Relaxed structures: amorphous Fe63B20Ta17

A learned potential made each cell by melting and quenching, and DFT then relaxed it at 0 K.

A cell of the glass, with its volume free (B19Fe62Ta17), relaxed in r2SCAN:
98
Lattice="10.4364 0 0 0 10.4364 0 0 0 10.4364" pbc="T T T"
Fe 6.86 4.371 0.048
Fe 5.001 5.79 0.02
Ta 4.365 8.466 0.099
Fe 1.879 8.861 0.36
Fe 6.672 1.926 0.545
Ta 0.454 6.56 0.505
Ta 6.882 9.76 0.577
Fe 0.594 0.294 0.689
Fe 2.418 4.854 0.66
Ta 9.858 2.526 0.979
Fe 8.974 4.815 1.053
B 2.749 7.009 1.147
Ta 4.435 3.399 1.209
Fe 8.185 7.105 1.239
B 9.142 9.957 1.47
Ta 4.044 0.601 1.733
Fe 1.891 2.158 1.796
B 7.783 3.3 1.753
Fe 5.939 7.365 2.043
Fe 0.557 4.451 2.191
Fe 8.222 1.192 2.285
Fe 6.641 5.114 2.335
Fe 4.063 5.922 2.282
B 1.835 10.006 2.287
Fe 0.122 8.535 2.358
B 5.364 9.284 2.394
Fe 3.288 8.471 2.545
Fe 6.283 2.776 2.91
Fe 10.414 0.375 3.016
Fe 9.555 6.312 3.01
Fe 1.762 6.498 2.969
Fe 7.938 9.001 3
Fe 2.632 3.887 3.199
B 4.829 4.356 3.341
Fe 6.317 0.47 3.488
Fe 2.226 1.102 3.799
Fe 0.31 2.59 3.79
B 5.413 6.104 3.838
Ta 8.584 3.966 3.938
Fe 4.131 10.08 4.106
Fe 7.448 6.587 4.237
B 0.368 7.443 4.29
B 9.157 7.951 4.31
Fe 5.839 8.416 4.295
Fe 1.736 9.047 4.325
Ta 4.325 2.348 4.496
Fe 0.812 4.927 4.629
Fe 8.446 1.252 4.712
Fe 3.509 5.511 4.755
B 6.65 2.294 4.939
Fe 6.082 4.351 4.986
Ta 0.419 0.562 5.547
Fe 7.987 9.319 5.507
Fe 2.078 2.968 5.617
Fe 9.556 6.264 5.605
Fe 1.694 7.054 5.766
B 7.719 5.231 5.905
Fe 5.554 6.428 5.936
Ta 3.887 8.433 6.035
Fe 2.868 0.418 6.061
Fe 10.085 3.186 6.138
Fe 10.119 8.628 6.107
Ta 5.876 0.375 6.163
B 6.199 8.422 6.45
B 5.647 2.804 6.481
Fe 7.637 3.013 6.564
Fe 4.092 4.195 6.699
B 1.689 9.015 6.653
B 3.466 6.223 6.775
Fe 1.571 5.13 7.021
Fe 7.675 7.121 7.056
Ta 8.877 0.999 7.387
Fe 3.962 1.887 7.485
Fe 9.095 4.869 7.45
Fe 1.264 1.697 7.565
B 2.405 3.349 7.728
Ta 6.394 4.956 7.91
Ta 10.334 7.096 8.071
Fe 2.433 7.587 8.198
Fe 4.796 7.061 8.253
Fe 5.715 9.295 8.333
Fe 3.283 9.899 8.281
Fe 8.188 9.11 8.375
Fe 6.693 1.051 8.638
Ta 0.617 9.924 8.58
Fe 3.439 4.668 8.917
Fe 8.336 3.046 9.037
Fe 5.344 3.015 9.051
Ta 0.426 4.046 9.147
B 1.697 5.879 9.061
B 0.004 1.677 9.264
Fe 8.554 5.904 9.46
Fe 6.766 7.395 9.729
Fe 4.697 0.741 9.805
Ta 2.448 2.048 9.77
B 2.987 6.644 9.924
Fe 8.809 0.572 9.999
Fe 9.534 8.636 10.33

A cell of the glass, with its volume free (B21Fe64Ta17), relaxed in r2SCAN:
102
Lattice="10.5611 0 0 0 10.5611 0 0 0 10.5611" pbc="T T T"
Fe 5.429 0.961 0.124
Fe 5.733 9.021 0.078
Fe 3.738 7.561 0.202
Ta 0.483 10.105 0.191
Fe 1.943 1.571 0.321
Fe 1.855 6.046 0.683
Fe 8.354 0.263 0.844
Fe 6.008 6.408 0.785
B 1.832 8.316 0.933
Fe 3.403 9.743 1.093
Fe 0.057 4.461 1.201
Ta 5.696 3.676 1.313
Fe 8.235 5.53 1.334
Fe 7.755 8.521 1.333
B 6.953 1.682 1.472
Fe 8.624 2.934 1.49
Ta 2.589 3.621 1.553
Ta 10.336 7.318 1.66
Fe 3.865 1.318 1.977
Fe 0.162 1.586 2.068
Fe 3.943 5.693 2.119
Fe 5.121 7.953 2.225
Fe 5.789 10.301 2.167
B 7.144 7.083 2.451
Fe 2.532 7.633 2.605
Fe 1.465 10.027 2.559
B 5.795 1.802 2.71
Fe 9.464 9.507 2.683
Fe 9.428 4.582 3.279
Ta 7.887 0.756 3.439
B 9.398 2.505 3.4
Fe 4.462 3.287 3.452
Fe 7.187 3.248 3.634
Ta 1.335 5.614 3.583
Ta 6.072 5.643 3.744
Fe 2.383 1.509 3.815
B 4.124 7.037 3.766
Fe 8.771 6.972 3.828
Ta 3.712 9.491 3.927
B 2.535 3.737 3.988
Ta 6.673 8.756 4.123
Fe 10.47 0.518 4.291
Fe 0.579 3.182 4.416
Ta 0.668 8.275 4.42
Fe 5.274 1.125 4.59
B 8.13 5.094 4.685
B 2.82 7.306 4.873
Fe 3.647 5.251 4.975
B 1.836 10.309 4.995
Fe 8.854 9.228 5.238
Fe 9.013 2.229 5.338
B 6.926 2.116 5.471
Fe 5.47 3.616 5.575
Fe 4.948 7.543 5.567
Fe 3.329 2.751 5.658
Fe 9.96 5.325 5.675
B 5.153 9.731 5.747
B 5.463 5.62 6.045
Fe 7.476 6.599 5.967
Fe 7.131 0.211 6.133
Fe 1.136 1.507 6.075
Fe 3.465 0.549 6.281
Fe 7.702 3.881 6.265
Fe 1.372 6.726 6.314
B 9.59 0.637 6.39
Fe 1.681 4.376 6.44
Fe 0.393 9.672 6.399
Ta 2.879 8.791 6.767
Fe 9.544 7.452 7.013
Fe 6.719 8.654 6.951
Fe 3.744 6.267 7.208
B 5.823 6.773 7.322
Ta 10.179 3.158 7.42
B 5.073 10.074 7.44
Ta 5.611 1.948 7.618
Fe 3.796 3.971 7.633
B 0.267 5.515 7.742
Fe 8.833 9.663 7.733
Fe 6.06 4.807 7.816
Fe 8.324 1.519 7.856
Fe 8.636 5.33 7.935
Fe 2.377 2.074 8.052
Fe 0.3 0.618 8.291
B 7.636 3.438 8.329
Fe 0.708 8.709 8.391
Fe 4.754 8.07 8.588
Fe 1.909 6.622 8.714
Fe 6.747 10.318 8.885
Ta 3.617 0.01 9.132
Ta 7.291 7.148 9.132
Ta 1.426 4.092 9.421
B 8.921 0.298 9.451
Fe 10.093 6.29 9.68
B 2.323 8.696 9.725
Fe 9.175 4.071 9.829
Fe 4.02 2.754 9.861
Fe 6.907 4.623 9.926
Ta 4.176 5.286 9.881
Fe 7.47 2.094 9.992
Fe 9.18 8.652 9.969
Fe 10.131 1.964 10.178
B 0.809 7.81 10.206

A cell of the glass, with its volume free (B19Fe62Ta17), relaxed in r2SCAN:
98
Lattice="10.4495 0 0 0 10.4495 0 0 0 10.4495" pbc="T T T"
Fe 7.936 1.786 0.101
Fe 3.881 2.457 0.056
Fe 5.565 0.665 0.157
Fe 10.093 0.713 0.243
Fe 8.317 4.065 0.272
Fe 3.063 7.583 0.405
Ta 4.253 5.115 0.53
Fe 1.487 5.509 0.68
Fe 1.435 9.517 0.683
Ta 9.369 6.095 1.128
Fe 2.372 1.164 1.4
Fe 5.943 2.751 1.411
Ta 0.089 2.948 1.422
Fe 7.291 7.575 1.428
Fe 6.687 4.966 1.707
Fe 3.91 9.411 1.657
Ta 9.363 9.069 1.868
B 8.098 2.953 1.99
Fe 2.757 3.571 1.967
Fe 6.219 9.666 2.055
Fe 1.05 7.502 2.222
Fe 7.892 0.862 2.327
Fe 5.161 7.078 2.26
Fe 2.912 6.146 2.586
Fe 0.363 0.578 2.709
Fe 0.658 5.059 2.904
Ta 4.867 1.226 3.074
B 7.281 6.305 3.126
Fe 4.7 4.466 3.158
Fe 8.647 4.58 3.189
Fe 2.531 10.123 3.461
Fe 6.785 2.877 3.652
B 2.53 8.022 3.726
Fe 7.19 8.347 3.655
Fe 2.161 2.028 3.786
Fe 4.532 8.798 3.93
B 6.705 4.836 3.95
Ta 9.418 2.214 4.084
Ta 9.335 6.999 4.068
Fe 0.632 8.937 4.052
Fe 2.358 4.309 4.335
Fe 8.932 9.933 4.331
B 7.293 0.856 4.367
Fe 3.665 6.48 4.722
Fe 1.314 6.674 4.928
Fe 10.227 4.531 5.016
B 1.046 2.88 5.243
Ta 6.097 6.585 5.208
Fe 0.949 0.555 5.39
Fe 6.275 9.651 5.522
Ta 3.85 0.512 5.597
Ta 4.507 3.774 5.613
Fe 6.095 1.807 5.797
Fe 2.492 8.69 5.806
B 4.614 8.314 5.919
Ta 7.777 3.921 6.005
Fe 8.014 8.2 6.123
B 10.175 2.699 6.385
Ta 8.526 0.805 6.464
Fe 9.693 6.293 6.519
Ta 10.375 8.716 6.672
Ta 1.677 4.674 6.828
Fe 2.043 2.143 6.938
B 7.613 6.295 6.931
Fe 3.701 6.748 7.048
B 5.839 0.334 7.143
B 9.811 4.334 7.101
B 1.445 6.976 7.159
B 5.894 3.192 7.311
B 2.461 0.076 7.535
Fe 5.978 5.242 7.559
Fe 4.365 9.412 7.637
Fe 5.918 7.635 7.706
Fe 0.281 0.557 7.804
Fe 7.209 9.614 8.132
Ta 4.252 1.683 8.163
Fe 7.02 1.67 8.235
Fe 3.91 4.264 8.238
Fe 8.377 5.046 8.495
Fe 8.468 7.459 8.495
Fe 1.955 8.639 8.461
Ta 9.823 2.764 8.728
Fe 0.194 5.691 8.685
B 8.725 0.637 8.908
B 3.883 7.866 8.901
Fe 2.521 6.158 9.014
B 4.742 6.284 8.963
Fe 9.796 9.364 9.254
Fe 1.787 1.219 9.441
Ta 6.187 3.593 9.522
Fe 1.936 3.653 9.601
Fe 3.507 10.011 9.765
Fe 6.778 6.316 9.936
Fe 0.474 7.561 10.123
B 10.367 4.442 10.211
Fe 5.503 8.463 10.151
B 8.724 7.987 10.394
Fe 7.651 9.835 10.427

A cell of the glass, with its volume free (B21Fe64Ta17), relaxed in r2SCAN:
102
Lattice="10.5308 0 0 0 10.5308 0 0 0 10.5308" pbc="T T T"
Fe 7.418 1.114 0.042
Fe 10.256 9.136 0.056
Fe 4.999 1.36 0.169
Fe 10.453 6.743 0.252
B 0.287 4.708 0.39
Fe 5.887 9.627 0.444
B 6.783 5.425 0.626
Fe 5.285 7.053 0.623
B 4.932 5.088 0.775
B 0.861 0.429 0.864
Ta 2.533 5.886 0.885
Ta 7.922 7.607 0.923
Fe 2.836 1.105 0.988
Fe 6.099 3.315 0.988
Fe 8.845 5.312 1.329
B 10.048 3.59 1.518
Fe 1.82 8.897 1.48
Fe 9.671 1.548 1.706
Fe 8.372 9.962 1.697
Fe 3.855 3.64 1.786
B 10.49 9.947 1.97
B 4.633 1.735 2.109
Fe 6.47 0.843 2.21
Fe 1.465 3.251 2.193
Fe 7.982 3.373 2.381
Fe 0.509 5.38 2.446
Fe 10.252 7.823 2.481
Fe 6.133 8.388 2.51
Ta 6.078 5.678 2.817
Fe 3.749 7.797 2.792
Fe 3.91 10.215 2.757
B 1.851 6.963 2.96
Ta 1.221 0.817 3.347
B 8.3 8.335 3.287
Fe 3.262 2.153 3.508
Fe 8.661 6.252 3.487
Ta 3.215 5.09 3.741
Fe 8.214 1.418 3.847
Ta 5.759 2.962 3.772
Fe 9.615 10.03 3.775
Fe 9.715 3.827 3.857
Fe 1.442 8.832 3.937
Fe 7.096 9.849 4.02
B 7.569 4.522 4.187
B 5.235 8.945 4.258
Fe 5.181 0.602 4.612
Fe 1.427 3.625 4.628
Fe 0.606 6.259 4.66
B 2.638 7.18 4.741
Fe 4.803 6.958 4.849
B 3.175 0.667 4.928
Fe 7.052 7.631 4.971
Fe 9.561 8.052 5.204
Fe 3.505 9.182 5.226
B 1.937 1.843 5.305
Fe 5.692 4.727 5.475
B 0.22 9.81 5.479
Fe 7.989 3.021 5.557
Fe 3.77 2.906 5.689
Ta 10.194 1.538 5.812
Fe 8.271 5.744 5.768
Fe 8.376 10.072 5.941
Fe 1.508 8.24 6.291
Ta 10.296 4.468 6.443
Fe 5.745 9.267 6.378
B 4.249 0.364 6.495
Fe 1.903 0.204 6.586
Fe 5.842 1.998 6.566
Ta 2.567 5.43 6.563
Fe 3.765 7.525 6.987
Fe 1.634 2.902 7.109
Fe 5.876 6.363 7.09
Fe 10.392 6.86 7.222
Fe 8.087 7.702 7.392
Fe 4.654 4.05 7.582
Ta 7.437 4.275 7.608
B 7.343 9.608 7.645
Ta 10.123 9.634 7.783
Ta 8.024 1.311 7.939
Fe 3.5 9.511 7.971
B 0.858 1.189 8.189
Fe 9.943 2.794 8.164
Ta 3.475 1.623 8.408
B 2.769 3.905 8.442
Fe 5.742 0.188 8.548
Fe 9.634 5.35 8.922
Ta 5.727 8.091 8.883
Fe 6.065 2.65 9.035
Fe 1.347 5.116 9.049
Fe 3.716 6.116 8.998
Ta 1.557 7.697 8.969
B 9.467 7.695 9.143
Fe 5.812 5.048 9.421
Fe 7.663 6.422 9.38
Fe 8.042 9.458 9.551
Fe 1.778 10.339 9.585
Fe 9.83 0.856 9.85
B 4.003 10.332 9.876
Ta 1.209 2.646 10.118
Fe 3.922 3.674 10.052
Ta 8.563 3.374 10.212
Fe 3.554 8.453 10.51
